Relaxed crystal structures

Cs3AuPb5 (P63/mmc), relaxed in r2SCAN:
{"group": "P6_3/mmc", "cell": {"a": 10.997, "c": 8.942}, "sites": [["Cs", "6h", 0.153, 0.306, 0.25], ["Au", "2a", 0, 0, 0], ["Pb", "6h", 0.2353, 0.4706, 0.75], ["Pb", "4f", "1/3", "2/3", 0.4835]]}

Cs4Pb2Sn3 (P21), relaxed in r2SCAN:
{"group": "P2_1", "cell": {"a": 10.321, "b": 8.093, "c": 10.587, "beta": 90.47}, "sites": [["Cs", "2a", 0.0145, 0, 0.3078], ["Cs", "2a", 0.2247, 0.0643, 0.957], ["Cs", "2a", 0.3605, 0.0772, 0.54], ["Cs", "2a", 0.4002, 0.5963, 0.8314], ["Pb", "2a", 0.0207, 0.507, 0.3215], ["Sn", "2a", 0.1402, 0.5999, 0.0765], ["Sn", "2a", 0.2634, 0.6133, 0.4522], ["Pb", "2a", 0.2924, 0.3544, 0.2412], ["Sn", "2a", 0.3783, 0.7096, 0.2074]]}

Cs2Li2Pb5 (Amm2), relaxed in r2SCAN:
{"group": "Amm2", "cell": {"a": 7.576, "b": 7.989, "c": 12.086}, "sites": [["Pb", "8f", 0.2004, 0.1957, 0], ["Pb", "2a", 0, 0, 0.1932], ["Li", "2a", 0, 0, 0.4517], ["Li", "2b", 0.5, 0, 1.0108], ["Cs", "2b", 0.5, 0, 0.3197], ["Cs", "2b", 0.5, 0, 0.6972]]}

Cs4Pb5 (P21), relaxed in r2SCAN:
{"group": "P2_1", "cell": {"a": 10.314, "b": 8.127, "c": 10.75, "beta": 90.21}, "sites": [["Cs", "2a", 0.0207, 0, 0.3103], ["Cs", "2a", 0.2293, 0.0759, 0.9572], ["Cs", "2a", 0.3581, 0.0874, 0.5401], ["Cs", "2a", 0.3994, 0.6084, 0.8288], ["Pb", "2a", 0.0164, 0.5057, 0.3191], ["Pb", "2a", 0.1355, 0.6035, 0.0708], ["Pb", "2a", 0.2601, 0.6197, 0.4567], ["Pb", "2a", 0.2909, 0.3595, 0.2421], ["Pb", "2a", 0.3867, 0.7175, 0.2039]]}
